Relaxed surfaces of Hf3BN2 (Cmcm)

Miller indices refer to the conventional cell with roughly a = 3.3 Å, b = 28.2 Å, c = 3.2 Å. A slab's termination, or an adsorbate's site, needn't be the most stable one. Unless it was free, the lattice is the bulk crystal's, which may come from another functional.

A (010) slab (2 B, 6 Hf and 4 N atoms), relaxed in r2SCAN:
12
Lattice="3.1868 0 0 0 3.2861 0 0 0 26.5412" pbc="T T F"
N 2.39 0 7.493
Hf 0.797 1.643 7.618
N 0.797 1.643 9.653
Hf 2.39 0 9.841
Hf 0.797 1.643 11.921
B 2.39 0 12.797
B 0.797 0 13.744
Hf 2.39 1.643 14.62
Hf 0.797 0 16.7
N 2.39 1.643 16.888
Hf 2.39 1.643 18.924
N 0.797 0 19.048

A (010) slab with Hf2N2 beyond the crystal's formula (2 B, 8 Hf and 6 N atoms), relaxed in r2SCAN:
16
Lattice="3.1868 0 0 0 3.2861 0 0 0 31.1391" pbc="T T F"
N 0.797 1.643 7.487
Hf 2.39 0 7.657
N 2.39 0 9.741
Hf 0.797 1.643 9.852
Hf 2.39 0 11.967
N 0.797 1.643 12.059
Hf 0.797 1.643 14.217
B 2.39 0 15.115
B 0.797 0 16.024
Hf 2.39 1.643 16.923
N 2.39 1.643 19.08
Hf 0.797 0 19.172
Hf 2.39 1.643 21.287
N 0.797 0 21.398
Hf 0.797 0 23.482
N 2.39 1.643 23.652

A (010) slab with Hf4N4 beyond the crystal's formula (2 B, 10 Hf and 8 N atoms), relaxed in r2SCAN:
20
Lattice="3.1868 0 0 0 3.2861 0 0 0 35.6302" pbc="T T F"
N 2.39 1.643 7.472
Hf 0.797 0 7.67
N 0.797 0 9.824
Hf 2.39 1.643 9.786
Hf 0.797 0 12.078
N 2.39 1.643 12.089
N 0.797 0 14.233
Hf 2.39 1.643 14.396
Hf 0.797 0 16.485
B 2.39 1.643 17.321
B 0.797 1.643 18.309
Hf 2.39 0 19.145
Hf 0.797 1.643 21.234
N 2.39 0 21.397
N 0.797 1.643 23.541
Hf 2.39 0 23.553
N 2.39 0 25.806
Hf 0.797 1.643 25.844
Hf 2.39 0 27.961
N 0.797 1.643 28.158
